Relaxed point defects in Sr8ON4 (F-43m)

Each is one defect in a periodic cell, named by the atoms that it adds and removes. Nearby atoms may have rearranged, and its site needn't be the most stable one. Unless it was free, the lattice is the bulk crystal's, which may come from another functional.

One Sr vacancy (N16O4Sr31, charge -2), relaxed in r2SCAN+rVV10:
51
Lattice="0 10.8991 0 -10.8991 0 0 0 0 10.8991" pbc="T T T"
O -10.853 0.041 0.04
Sr -4.22 1.228 1.228
Sr -1.193 4.255 1.222
Sr -9.664 6.673 1.228
Sr -6.64 9.701 1.222
N -1.295 6.798 1.313
Sr -3.991 6.901 1.325
N -4.097 9.597 1.313
N -6.777 1.362 1.366
N -9.531 4.116 1.366
Sr -1.451 9.444 1.439
Sr -9.407 1.486 1.487
Sr -6.854 4.039 1.503
N -4.088 6.807 3.758
Sr -6.851 1.502 4.045
Sr -9.391 4.043 4.045
Sr -1.532 6.907 3.978
Sr -3.986 9.363 3.978
N -9.527 1.367 4.12
N -6.751 4.142 4.146
N -1.323 9.57 4.096
Sr -1.19 1.224 4.257
Sr -9.669 9.705 4.256
Sr -4.188 4.373 4.374
Sr -6.521 6.706 4.375
O -0.092 5.402 5.394
O -5.493 10.801 5.394
Sr -9.661 1.231 6.673
Sr -6.522 4.37 6.704
Sr -1.216 9.678 6.665
N -1.291 1.311 6.799
N -4.093 3.74 6.803
N -7.15 6.799 6.805
N -9.582 9.6 6.799
Sr -3.988 1.314 6.902
Sr -1.535 3.974 6.907
Sr -9.576 6.905 6.903
Sr -6.92 9.358 6.907
Sr -1.449 1.438 9.448
Sr -3.989 3.975 9.364
Sr -6.918 6.903 9.364
Sr -9.454 9.446 9.45
N -4.096 1.313 9.602
N -1.326 4.095 9.571
N -9.581 6.8 9.602
N -6.798 9.568 9.571
Sr -6.638 1.223 9.704
Sr -9.67 4.258 9.704
Sr -1.217 6.666 9.681
Sr -4.227 9.678 9.68
O -5.493 5.4 10.798

One Sr vacancy (N16O4Sr31, charge -1, atomic moments summing to 0.3 μB), relaxed in r2SCAN+rVV10:
51
Lattice="0 10.8991 0 -10.8991 0 0 0 0 10.8991" pbc="T T T"
O -10.885 0.011 0.005
Sr -4.218 1.222 1.219
Sr -1.194 4.262 1.218
Sr -9.675 6.679 1.22
Sr -6.629 9.697 1.218
N -1.313 6.815 1.282
Sr -4.001 6.897 1.345
N -4.076 9.584 1.282
N -6.777 1.356 1.36
N -9.534 4.119 1.359
Sr -9.417 1.479 1.481
Sr -6.849 4.039 1.505
Sr -1.441 9.449 1.461
N -4.073 6.818 3.782
Sr -6.846 1.505 4.045
Sr -9.392 4.041 4.044
Sr -1.521 6.904 3.967
Sr -3.993 9.369 3.967
N -9.53 1.361 4.124
N -1.337 9.56 4.121
N -6.75 4.147 4.153
Sr -1.191 1.218 4.264
Sr -9.679 9.7 4.264
Sr -4.185 4.378 4.381
Sr -6.513 6.713 4.38
O -0.106 5.413 5.411
O -5.48 10.786 5.412
Sr -9.675 1.222 6.679
Sr -6.514 4.376 6.713
Sr -1.216 9.674 6.662
N -1.313 1.279 6.817
N -4.079 3.769 6.816
N -7.123 6.812 6.816
N -9.61 9.583 6.818
Sr -4 1.337 6.898
Sr -1.523 3.961 6.905
Sr -9.556 6.897 6.896
Sr -6.929 9.367 6.905
Sr -3.993 3.965 9.371
Sr -6.924 6.905 9.371
Sr -1.442 1.46 9.452
Sr -9.438 9.45 9.454
N -4.077 1.282 9.586
N -1.333 4.122 9.562
N -9.608 6.815 9.585
N -6.776 9.564 9.562
Sr -6.629 1.222 9.699
Sr -9.675 4.262 9.699
Sr -1.214 6.664 9.675
Sr -4.234 9.676 9.676
O -5.479 5.415 10.784

One O vacancy (N16O3Sr32, charge +1, atomic moments summing to 0.2 μB), relaxed in r2SCAN+rVV10:
51
Lattice="0 10.8991 0 -10.8991 0 0 0 0 10.8991" pbc="T T T"
Sr -4.225 1.205 1.189
Sr -1.209 4.221 1.198
Sr -9.69 6.67 1.187
Sr -6.677 9.692 1.196
N -9.532 4.122 1.35
N -6.772 1.368 1.351
N -1.365 6.762 1.364
N -4.136 9.529 1.364
Sr -9.34 1.555 1.538
Sr -6.88 4.02 1.479
Sr -4.025 6.869 1.462
Sr -1.573 9.325 1.563
Sr -6.885 1.467 4.003
Sr -9.427 4.016 4.003
Sr -1.471 6.87 4.025
Sr -4.025 9.429 4.026
N -9.528 1.373 4.137
N -6.782 4.113 4.127
N -4.124 6.776 4.118
N -1.366 9.53 4.125
Sr -1.198 1.204 4.225
Sr -4.236 4.236 4.238
Sr -6.664 6.659 4.24
Sr -9.691 9.703 4.227
O -5.46 0.015 5.455
O -10.886 5.435 5.455
Sr -6.658 4.245 6.649
Sr -9.693 1.2 6.694
Sr -4.237 6.659 6.656
Sr -1.205 9.692 6.666
N -1.352 1.367 6.772
N -4.134 4.112 6.782
N -6.784 6.768 6.784
N -9.53 9.54 6.773
Sr -4.004 1.466 6.874
Sr -1.489 4.02 6.871
Sr -9.43 6.889 6.872
Sr -6.878 9.412 6.869
Sr -1.548 1.556 9.338
Sr -9.343 9.353 9.342
Sr -4.002 4.017 9.429
Sr -6.883 6.891 9.431
N -4.145 1.373 9.519
N -1.352 4.123 9.524
N -9.527 6.755 9.517
N -6.775 9.542 9.521
Sr -6.703 1.201 9.692
Sr -9.692 4.197 9.691
Sr -1.198 6.669 9.69
Sr -4.229 9.702 9.691
O -5.459 5.436 10.879

One interstitial Sr atom (N16O4Sr33, charge +2), loosely relaxed in r2SCAN+rVV10:
53
Lattice="0 10.8991 0 -10.8991 0 0 0 0 10.8991" pbc="T T T"
O -5.175 5.175 0.065
Sr -3.482 3.478 0.499
Sr -9.567 6.731 1.153
Sr -6.738 9.562 1.156
N -9.399 4.145 1.278
N -4.151 9.394 1.275
N -6.839 1.208 1.418
N -1.216 6.828 1.42
Sr -4.36 0.855 1.468
Sr -9.452 1.401 1.457
Sr -6.918 3.921 1.452
Sr -0.858 4.351 1.472
Sr -3.921 6.912 1.45
Sr -1.409 9.442 1.463
Sr -6.939 1.407 4.019
Sr -9.379 3.987 3.996
N -6.809 4.104 4.043
N -4.105 6.804 4.042
Sr -1.414 6.938 4.021
Sr -3.987 9.376 3.989
N -9.569 1.364 4.118
Sr -4.244 4.243 4.093
N -1.363 9.568 4.125
Sr -1.208 1.209 4.238
Sr -6.659 6.657 4.196
Sr -9.696 9.7 4.236
O -10.874 5.406 5.414
O -5.405 10.871 5.408
N -4.043 4.039 6.5
Sr -6.692 4.21 6.518
Sr -4.216 6.69 6.516
Sr -9.687 1.188 6.663
Sr -1.193 9.683 6.67
Sr -3.977 1.414 6.806
N -1.359 1.353 6.832
Sr -1.42 3.97 6.814
N -6.74 6.732 6.814
N -9.545 9.538 6.774
Sr -9.437 6.884 6.878
Sr -6.892 9.433 6.878
Sr -4.194 4.186 8.861
Sr -6.874 6.87 9.4
Sr -9.441 9.44 9.393
Sr -1.464 1.462 9.477
N -9.54 6.755 9.506
N -6.754 9.538 9.508
Sr -9.722 4.243 9.681
Sr -4.241 9.721 9.679
Sr -6.635 1.228 9.778
N -1.588 4.091 9.849
Sr -1.23 6.634 9.776
N -4.089 1.584 9.851
O -10.874 10.87 10.866

One interstitial O atom (N16O5Sr32, charge -2), relaxed in r2SCAN+rVV10:
53
Lattice="0 10.8991 0 -10.8991 0 0 0 0 10.8991" pbc="T T T"
Sr -9.748 6.627 1.214
Sr -6.631 9.741 1.215
Sr -4.014 1.254 1.261
Sr -1.256 3.999 1.259
N -9.56 4.096 1.337
N -4.101 9.557 1.341
Sr -9.617 1.424 1.426
N -6.833 1.355 1.35
N -1.363 6.819 1.353
Sr -1.43 9.61 1.429
O -1.558 1.547 1.538
Sr -6.912 3.96 1.469
Sr -3.968 6.905 1.464
Sr -1.261 1.257 3.999
Sr -6.911 1.461 3.959
Sr -9.464 3.983 3.98
Sr -1.465 6.907 3.959
Sr -3.992 9.452 3.981
N -9.563 1.345 4.095
N -6.853 4.141 4.149
N -4.148 6.843 4.149
N -1.353 9.558 4.097
Sr -6.687 6.684 4.248
Sr -9.712 9.706 4.22
Sr -4.291 4.285 4.283
O -10.885 5.462 5.454
O -5.456 10.89 5.451
Sr -9.749 1.214 6.623
Sr -1.217 9.742 6.625
Sr -6.685 4.249 6.686
Sr -4.254 6.683 6.686
N -9.545 9.541 6.735
N -1.364 1.355 6.805
N -4.147 4.142 6.844
N -6.808 6.8 6.798
Sr -3.968 1.46 6.912
Sr -1.469 3.959 6.914
Sr -9.46 6.895 6.895
Sr -6.899 9.452 6.897
Sr -6.899 6.894 9.45
Sr -9.373 9.366 9.363
Sr -3.989 3.983 9.454
N -9.547 6.742 9.545
N -6.748 9.54 9.544
N -4.098 1.346 9.566
Sr -1.426 1.422 9.618
N -1.346 4.094 9.563
Sr -6.629 1.213 9.737
Sr -9.708 4.225 9.701
Sr -1.218 6.625 9.739
Sr -4.231 9.705 9.701
O -10.717 10.719 10.716
O -5.458 5.462 10.877

One interstitial O atom (N16O5Sr32, charge -1, atomic moments summing to 0.3 μB), relaxed in r2SCAN+rVV10:
53
Lattice="0 10.8991 0 -10.8991 0 0 0 0 10.8991" pbc="T T T"
O -5.431 5.432 0.002
Sr -4.04 1.249 1.244
Sr -1.255 4.035 1.248
Sr -9.749 6.635 1.216
Sr -6.642 9.743 1.214
N -9.577 4.098 1.347
N -4.107 9.569 1.346
Sr -9.627 1.429 1.428
N -6.803 1.367 1.368
N -1.375 6.795 1.37
Sr -1.44 9.622 1.431
Sr -6.937 3.966 1.455
Sr -3.973 6.927 1.454
O -1.594 1.59 1.59
Sr -1.256 1.248 4.038
Sr -6.935 1.455 3.968
Sr -9.437 3.986 3.985
Sr -1.46 6.927 3.967
Sr -3.987 9.436 3.985
N -9.578 1.351 4.096
N -6.805 4.122 4.124
N -4.128 6.803 4.125
N -1.349 9.568 4.098
Sr -6.676 6.672 4.238
Sr -9.704 9.704 4.226
Sr -4.276 4.277 4.275
O -5.43 0.009 5.42
O -0.008 5.431 5.421
Sr -9.747 1.216 6.631
Sr -1.223 9.744 6.632
Sr -6.677 4.236 6.67
Sr -4.241 6.672 6.67
N -9.55 9.541 6.738
N -1.372 1.367 6.795
N -4.128 4.123 6.803
N -6.797 6.788 6.79
Sr -3.97 1.454 6.924
Sr -1.462 3.965 6.929
Sr -9.459 6.888 6.887
Sr -6.898 9.45 6.887
Sr -3.988 3.983 9.438
Sr -9.374 9.367 9.366
N -9.548 6.745 9.543
Sr -6.896 6.889 9.452
N -6.749 9.542 9.542
N -4.105 1.348 9.569
Sr -1.438 1.43 9.635
N -1.351 4.098 9.571
Sr -6.641 1.216 9.744
Sr -9.704 4.23 9.702
Sr -1.222 6.635 9.745
Sr -4.235 9.701 9.701
O -10.73 10.727 10.731

One interstitial N atom (N17O4Sr32, charge +1), loosely relaxed in r2SCAN+rVV10:
53
Lattice="0 10.8991 0 -10.8991 0 0 0 0 10.8991" pbc="T T T"
Sr -7.015 3.976 1.149
Sr -4.242 1.214 1.208
Sr -1.262 4.245 1.164
Sr -9.69 6.638 1.206
Sr -6.661 9.69 1.22
N -6.773 1.361 1.311
N -9.659 4.064 1.256
N -1.347 6.789 1.332
Sr -9.445 1.445 1.449
N -4.109 9.574 1.355
Sr -4.003 6.911 1.453
Sr -1.454 9.436 1.453
N -7.242 4.129 3.595
Sr -9.705 3.974 3.894
Sr -6.918 1.457 3.981
Sr -1.443 6.941 3.989
Sr -4.004 9.434 3.996
N -9.578 1.36 4.114
N -4.096 6.761 4.11
N -1.339 9.553 4.112
Sr -1.218 1.175 4.246
Sr -9.676 9.689 4.241
Sr -6.635 6.591 4.274
Sr -3.975 4.263 4.364
N -6.42 3.963 4.574
O -5.449 0 5.439
O -0.03 5.489 5.475
Sr -9.676 1.218 6.642
Sr -4.218 6.714 6.672
Sr -1.2 9.69 6.663
N -1.329 1.347 6.785
N -6.784 6.769 6.815
N -9.545 9.58 6.798
Sr -3.992 1.458 6.895
Sr -1.431 3.998 6.943
N -4.03 4.167 6.871
Sr -9.436 6.918 6.895
Sr -6.902 9.436 6.893
Sr -6.531 4.278 7.001
Sr -1.46 1.438 9.433
Sr -9.448 9.439 9.448
Sr -3.935 3.997 9.474
N -1.35 4.109 9.546
Sr -6.912 6.956 9.459
N -4.112 1.348 9.554
Sr -9.742 4.248 9.646
N -9.56 6.789 9.552
N -6.788 9.557 9.559
Sr -6.648 1.17 9.677
Sr -1.209 6.679 9.687
Sr -4.231 9.692 9.701
O -5.415 5.49 10.832
O -0.002 0.016 10.89

One interstitial N atom (N17O4Sr32, charge -1), relaxed in r2SCAN+rVV10:
53
Lattice="0 10.8991 0 -10.8991 0 0 0 0 10.8991" pbc="T T T"
Sr -9.718 6.628 1.216
Sr -6.633 9.715 1.216
Sr -4.164 1.28 1.278
N -6.814 1.352 1.348
Sr -1.288 4.158 1.288
N -4.097 9.53 1.348
N -9.539 4.091 1.352
N -1.356 6.808 1.352
Sr -9.448 1.458 1.461
Sr -6.907 3.984 1.463
Sr -3.988 6.896 1.462
Sr -1.465 9.439 1.462
N -2.727 2.72 2.721
Sr -6.903 1.46 3.983
Sr -9.448 3.983 3.984
Sr -1.464 6.898 3.984
Sr -3.987 9.444 3.983
N -9.536 1.352 4.092
N -6.814 4.093 4.096
N -4.096 6.81 4.093
N -1.354 9.532 4.095
Sr -1.282 1.283 4.157
Sr -4.164 4.165 4.157
Sr -6.632 6.629 4.227
Sr -9.717 9.715 4.23
O -5.453 10.893 5.449
O -10.897 5.45 5.451
Sr -9.714 1.216 6.627
Sr -6.634 4.228 6.631
Sr -4.231 6.629 6.628
Sr -1.22 9.712 6.629
N -1.351 1.35 6.806
N -4.098 4.094 6.808
N -6.791 6.784 6.784
N -9.563 9.555 6.786
Sr -3.984 1.461 6.898
Sr -1.467 3.981 6.905
Sr -9.448 6.899 6.902
Sr -6.906 9.441 6.902
Sr -1.465 1.46 9.442
Sr -3.987 3.984 9.442
Sr -6.906 6.897 9.443
Sr -9.448 9.441 9.445
N -4.095 1.354 9.531
N -1.356 4.092 9.538
N -9.559 6.788 9.558
N -6.792 9.552 9.562
Sr -6.631 1.212 9.714
Sr -9.717 4.229 9.715
Sr -1.219 6.629 9.715
Sr -4.233 9.717 9.713
O -5.454 5.45 10.892
O -10.897 10.893 10.891

One interstitial N atom (N17O4Sr32, charge -3), relaxed in r2SCAN+rVV10:
53
Lattice="0 10.8991 0 -10.8991 0 0 0 0 10.8991" pbc="T T T"
Sr -9.753 6.646 1.215
Sr -6.649 9.745 1.215
Sr -4.028 1.262 1.27
N -6.86 1.355 1.35
Sr -1.261 4.013 1.263
N -9.52 4.142 1.34
N -4.141 9.519 1.342
Sr -9.683 1.423 1.426
N -1.366 6.835 1.356
Sr -1.428 9.674 1.43
N -1.562 1.55 1.544
Sr -6.92 3.952 1.464
Sr -3.962 6.912 1.458
Sr -1.268 1.265 4.011
Sr -6.916 1.456 3.952
Sr -9.463 3.972 3.971
Sr -1.46 6.915 3.955
Sr -3.985 9.45 3.974
N -9.523 1.349 4.143
N -6.841 4.14 4.148
N -4.147 6.83 4.148
N -1.356 9.52 4.142
Sr -6.679 6.676 4.241
Sr -9.722 9.717 4.23
Sr -4.278 4.271 4.268
O -10.873 5.456 5.449
O -5.449 10.882 5.444
Sr -9.753 1.214 6.646
Sr -1.216 9.746 6.646
Sr -6.676 4.24 6.677
Sr -4.246 6.676 6.679
N -9.534 9.53 6.734
N -1.363 1.356 6.832
N -4.146 4.141 6.829
N -6.803 6.793 6.793
Sr -3.963 1.454 6.918
Sr -1.464 3.952 6.921
Sr -9.455 6.886 6.886
Sr -6.888 9.448 6.886
Sr -9.35 9.344 9.341
Sr -6.891 6.886 9.445
N -4.143 1.35 9.527
Sr -3.98 3.974 9.452
N -1.349 4.142 9.522
N -9.539 6.741 9.536
N -6.745 9.529 9.534
Sr -6.649 1.213 9.741
Sr -1.422 1.423 9.678
Sr -9.719 4.234 9.712
Sr -1.219 6.646 9.744
Sr -4.238 9.716 9.709
O -10.683 10.687 10.677
O -5.453 5.456 10.863

One interstitial N atom (N17O4Sr32, charge -2, atomic moments summing to 0.3 μB), relaxed in r2SCAN+rVV10:
53
Lattice="0 10.8991 0 -10.8991 0 0 0 0 10.8991" pbc="T T T"
Sr -4.063 1.249 1.247
Sr -9.749 6.655 1.217
Sr -6.662 9.744 1.211
N -9.537 4.141 1.342
Sr -1.26 4.06 1.251
N -4.15 9.527 1.344
Sr -9.692 1.432 1.436
N -6.829 1.365 1.363
N -1.371 6.82 1.364
Sr -1.442 9.694 1.441
Sr -6.942 3.959 1.452
Sr -3.963 6.928 1.45
N -1.599 1.596 1.597
Sr -6.941 1.448 3.958
Sr -9.44 3.978 3.973
Sr -1.456 6.928 3.956
Sr -3.977 9.44 3.975
Sr -1.259 1.248 4.062
N -9.539 1.353 4.147
N -6.796 4.12 4.125
N -4.129 6.798 4.126
N -1.349 9.525 4.148
Sr -6.669 6.661 4.227
Sr -9.711 9.713 4.234
Sr -4.26 4.265 4.258
O -10.892 5.431 5.422
O -5.43 10.895 5.419
Sr -9.745 1.211 6.656
Sr -6.669 4.229 6.664
Sr -4.233 6.662 6.664
N -9.539 9.527 6.738
Sr -1.221 9.745 6.657
N -1.364 1.365 6.823
N -4.128 4.12 6.793
N -6.79 6.783 6.782
Sr -3.959 1.448 6.928
Sr -1.458 3.959 6.935
Sr -9.451 6.876 6.881
Sr -6.889 9.445 6.878
Sr -9.358 9.352 9.349
Sr -3.977 3.974 9.439
Sr -6.887 6.878 9.443
N -4.151 1.349 9.527
N -1.349 4.143 9.53
N -9.539 6.747 9.535
N -6.75 9.528 9.531
Sr -6.663 1.212 9.744
Sr -1.442 1.436 9.695
Sr -9.711 4.24 9.705
Sr -1.221 6.656 9.743
Sr -4.244 9.71 9.707
O -10.704 10.702 10.701
O -5.431 5.43 10.884

Sr in place of one O atom (N16O3Sr33, charge +2, atomic moments summing to 0.5 μB), relaxed in r2SCAN+rVV10:
52
Lattice="0 10.8991 0 -10.8991 0 0 0 0 10.8991" pbc="T T T"
Sr -1.183 4.268 1.108
N -1.592 6.793 1.127
N -4.103 9.33 1.134
Sr -6.626 9.707 1.11
Sr -4.184 1.218 1.175
Sr -9.675 6.716 1.177
N -6.7 1.429 1.362
N -9.467 4.204 1.359
Sr -6.796 4.101 1.479
Sr -1.534 9.362 1.532
Sr -9.29 1.608 1.588
Sr -4.163 6.665 2.036
Sr -6.812 1.528 4.004
Sr -9.362 4.087 4.006
N -6.666 4.226 4.06
Sr -1.393 6.945 4.111
Sr -3.96 9.495 4.089
N -1.334 9.564 4.112
Sr -1.13 1.247 4.213
N -9.453 1.45 4.179
Sr -9.646 9.769 4.214
Sr -6.645 6.737 4.344
Sr -4.161 4.238 4.357
N -4.01 6.873 4.377
O -5.392 0.085 5.463
O -10.808 5.497 5.465
Sr -9.651 1.252 6.71
Sr -6.621 4.281 6.655
Sr -1.171 9.733 6.696
N -1.325 1.409 6.76
Sr -1.407 4.047 6.845
N -4.106 4.115 6.816
Sr -4.218 6.682 6.78
N -6.789 6.792 6.804
Sr -6.855 9.49 6.836
N -9.493 9.58 6.758
Sr -3.965 1.565 6.864
Sr -9.342 6.937 6.863
Sr -1.454 1.584 9.328
Sr -9.317 9.447 9.328
Sr -3.907 4.066 9.407
N -1.18 4.136 9.443
Sr -0.827 6.618 9.43
Sr -6.843 6.995 9.402
N -6.758 9.712 9.44
Sr -4.284 10.096 9.406
N -4.168 1.573 9.554
N -9.34 6.744 9.558
Sr -6.76 1.366 9.719
Sr -9.533 4.148 9.713
Sr -3.457 7.485 10.444
O -5.191 5.723 10.829

Sr in place of one O atom (N16O3Sr33, charge -2), relaxed in r2SCAN+rVV10:
52
Lattice="0 10.8991 0 -10.8991 0 0 0 0 10.8991" pbc="T T T"
O -5.445 5.454 0.035
Sr -4.158 1.211 1.208
Sr -1.187 4.182 1.241
Sr -9.688 6.742 1.207
Sr -6.717 9.711 1.241
N -6.768 1.368 1.37
N -9.53 4.131 1.369
N -1.353 6.705 1.447
N -4.194 9.547 1.447
Sr -9.404 1.495 1.494
Sr -6.889 4.01 1.484
Sr -4.006 6.894 1.454
Sr -1.602 9.297 1.796
Sr -6.888 1.488 4.007
Sr -9.412 4.01 4.007
N -9.529 1.37 4.124
N -6.777 4.123 4.115
Sr -1.474 6.836 4.072
Sr -4.064 9.425 4.072
Sr -1.181 1.25 4.183
N -4.105 6.794 4.165
N -1.376 9.525 4.197
Sr -9.65 9.718 4.183
Sr -4.238 4.254 4.257
Sr -6.645 6.662 4.257
O -5.46 0.047 5.429
O -10.853 5.44 5.428
Sr -1.154 9.745 6.598
Sr -9.684 1.215 6.738
N -1.351 1.461 6.704
Sr -6.641 4.258 6.656
Sr -4.183 6.716 6.715
N -9.438 9.548 6.704
Sr -1.484 4.07 6.833
N -4.103 4.161 6.797
N -6.738 6.796 6.797
Sr -6.829 9.415 6.833
Sr -4.005 1.442 6.888
Sr -9.458 6.894 6.887
Sr -1.609 1.785 9.3
Sr -9.115 9.29 9.3
Sr -4.077 4.063 9.422
Sr -6.836 6.823 9.422
N -4.19 1.438 9.544
N -1.379 4.188 9.523
N -9.461 6.709 9.544
N -6.712 9.521 9.523
Sr -6.722 1.243 9.717
Sr -9.657 4.176 9.716
Sr -1.165 6.585 9.732
Sr -4.315 9.733 9.732
Sr -1.153 9.747 9.759

Sr in place of one O atom (N16O3Sr33, charge -4), loosely relaxed in r2SCAN+rVV10:
52
Lattice="0 10.8991 0 -10.8991 0 0 0 0 10.8991" pbc="T T T"
O -5.443 5.457 0.004
Sr -10.841 10.895 0.022
Sr -4.148 1.193 1.179
Sr -1.201 4.15 1.196
Sr -9.708 6.756 1.175
Sr -6.75 9.699 1.195
N -6.671 1.416 1.429
N -9.482 4.241 1.44
N -1.428 6.669 1.406
N -4.238 9.474 1.409
Sr -6.808 4.09 1.497
Sr -4.086 6.815 1.502
Sr -9.146 1.773 1.75
Sr -1.752 9.164 1.719
Sr -1.188 1.197 4.138
Sr -6.819 1.498 4.081
Sr -9.403 4.079 4.088
N -6.762 4.137 4.127
N -4.135 6.764 4.131
Sr -1.504 6.824 4.065
Sr -4.084 9.394 4.069
Sr -9.707 9.713 4.134
N -9.47 1.43 4.233
Sr -4.233 4.233 4.228
Sr -6.664 6.666 4.226
N -1.425 9.484 4.219
O -0.019 5.464 5.426
O -5.439 10.885 5.431
N -9.484 9.448 6.649
N -1.444 1.41 6.663
Sr -6.671 4.224 6.67
Sr -4.234 6.664 6.661
Sr -1.201 9.694 6.741
Sr -9.723 1.177 6.766
Sr -4.086 1.5 6.819
N -4.131 4.137 6.754
Sr -1.493 4.08 6.807
Sr -9.402 6.805 6.812
N -6.762 6.766 6.753
Sr -6.811 9.399 6.803
Sr -9.166 9.155 9.124
Sr -1.727 1.72 9.157
Sr -4.082 4.072 9.389
Sr -6.824 6.814 9.389
N -4.229 1.426 9.463
N -1.441 4.219 9.482
N -9.474 6.664 9.459
N -6.68 9.46 9.479
Sr -6.766 1.18 9.705
Sr -9.723 4.13 9.709
Sr -1.188 6.749 9.693
Sr -4.15 9.713 9.69

Sr in place of one O atom (N16O3Sr33, charge +3, atomic moments summing to 0.2 μB), relaxed in r2SCAN+rVV10:
52
Lattice="0 10.8991 0 -10.8991 0 0 0 0 10.8991" pbc="T T T"
O -5.474 5.424 0.052
Sr -4.183 1.241 1.107
Sr -1.148 4.283 1.145
Sr -9.658 6.714 1.108
N -1.364 6.936 1.109
N -3.964 9.533 1.109
Sr -6.618 9.752 1.145
N -6.733 1.391 1.424
N -9.51 4.165 1.423
Sr -9.322 1.576 1.649
Sr -6.856 4.044 1.568
Sr -4.102 6.797 1.584
Sr -1.29 9.609 1.86
Sr -1.434 6.896 4.024
Sr -4.002 9.467 4.025
Sr -6.847 1.494 4.063
Sr -9.405 4.054 4.063
N -4.076 6.825 4.091
N -9.523 1.378 4.204
N -6.756 4.144 4.193
N -1.359 9.539 4.221
Sr -1.175 1.268 4.302
Sr -4.213 4.273 4.268
Sr -6.627 6.687 4.269
Sr -9.63 9.726 4.302
O -5.403 0.012 5.496
O -10.888 5.497 5.497
Sr -6.591 4.31 6.701
Sr -4.173 6.726 6.662
Sr -1.186 9.714 6.726
Sr -9.687 1.211 6.757
N -1.361 1.378 6.791
Sr -4.007 1.596 6.84
Sr -1.432 3.97 6.838
N -4.047 4.195 6.773
Sr -9.302 6.891 6.841
N -6.703 6.854 6.774
N -9.522 9.537 6.791
Sr -6.93 9.469 6.837
Sr -1.562 1.543 9.349
Sr -0.844 6.353 9.259
Sr -9.355 9.339 9.349
Sr -4.545 10.054 9.26
Sr -3.958 4.129 9.431
Sr -6.771 6.941 9.431
N -4.28 1.567 9.465
N -1.163 4.009 9.507
N -9.332 6.62 9.465
N -6.888 9.735 9.506
Sr -6.827 1.396 9.771
Sr -9.503 4.071 9.769
Sr -2.519 8.38 10.476

Sr in place of one O atom (N16O3Sr33, charge +1, atomic moments summing to 0.2 μB), relaxed in r2SCAN+rVV10:
52
Lattice="0 10.8991 0 -10.8991 0 0 0 0 10.8991" pbc="T T T"
O -5.467 5.432 0.125
Sr -4.178 1.226 1.115
Sr -1.154 4.278 1.131
Sr -9.672 6.721 1.113
N -1.371 6.92 1.132
N -3.979 9.526 1.132
Sr -6.621 9.745 1.131
N -6.713 1.376 1.431
N -9.522 4.187 1.431
Sr -6.863 4.035 1.554
Sr -4.107 6.792 1.625
Sr -9.308 1.593 1.656
Sr -1.285 9.613 1.838
Sr -1.425 6.898 4.023
Sr -4 9.474 4.022
Sr -6.827 1.499 4.08
Sr -9.403 4.073 4.081
N -4.071 6.829 4.106
N -9.512 1.388 4.193
N -6.745 4.156 4.165
N -1.357 9.543 4.202
Sr -1.176 1.275 4.281
Sr -4.203 4.267 4.265
Sr -6.632 6.697 4.266
Sr -9.627 9.724 4.282
O -5.382 0 5.516
O 0 5.52 5.519
Sr -9.677 1.224 6.73
Sr -6.6 4.299 6.699
Sr -4.175 6.725 6.676
Sr -1.179 9.72 6.723
N -1.364 1.387 6.766
Sr -4.008 1.604 6.841
Sr -1.432 3.966 6.838
N -4.041 4.193 6.768
Sr -9.294 6.893 6.841
N -6.706 6.858 6.768
N -9.51 9.536 6.766
Sr -6.932 9.467 6.84
Sr -0.868 6.366 9.243
Sr -4.533 10.03 9.247
Sr -1.567 1.531 9.344
Sr -9.37 9.331 9.343
Sr -4.001 4.138 9.437
Sr -6.761 6.899 9.437
N -4.244 1.544 9.47
N -1.189 4.016 9.499
N -9.353 6.653 9.468
N -6.884 9.71 9.499
Sr -6.799 1.403 9.755
Sr -9.496 4.098 9.755
Sr -2.566 8.33 10.502

Sr in place of one O atom (N16O3Sr33, charge -1, atomic moments summing to 0.4 μB), relaxed in r2SCAN+rVV10:
52
Lattice="0 10.8991 0 -10.8991 0 0 0 0 10.8991" pbc="T T T"
O -5.412 5.479 0.076
Sr -4.18 1.21 1.205
Sr -9.701 6.747 1.19
Sr -1.18 4.204 1.258
Sr -6.69 9.702 1.267
N -6.771 1.355 1.356
N -9.541 4.129 1.355
N -1.347 6.734 1.424
N -4.125 9.572 1.394
Sr -9.371 1.512 1.509
Sr -6.883 4.024 1.466
Sr -3.988 6.919 1.452
Sr -1.572 9.296 1.81
Sr -6.879 1.476 4.02
Sr -9.413 4.013 4.006
N -9.537 1.361 4.125
N -6.778 4.112 4.103
N -4.094 6.794 4.149
Sr -1.463 6.819 4.08
Sr -4.086 9.437 4.071
Sr -1.179 1.262 4.205
Sr -4.238 4.249 4.242
Sr -6.646 6.668 4.246
N -1.38 9.523 4.188
Sr -9.633 9.712 4.204
O -5.416 0.086 5.475
O -10.818 5.457 5.456
Sr -1.178 9.726 6.568
Sr -9.685 1.218 6.729
N -1.339 1.439 6.727
Sr -6.649 4.25 6.66
Sr -4.209 6.697 6.697
N -4.097 4.146 6.787
Sr -1.466 4.067 6.812
N -6.753 6.797 6.794
Sr -6.837 9.432 6.812
N -9.483 9.565 6.75
Sr -3.986 1.464 6.916
Sr -9.445 6.912 6.902
Sr -1.582 1.775 9.293
Sr -9.139 9.321 9.325
Sr -4.097 4.06 9.428
Sr -6.839 6.811 9.429
N -1.385 4.162 9.524
N -9.49 6.733 9.535
N -6.754 9.524 9.537
N -4.155 1.413 9.561
Sr -6.711 1.264 9.708
Sr -9.639 4.183 9.711
Sr -1.192 6.541 9.703
Sr -1.253 9.646 9.735
Sr -4.364 9.712 9.694
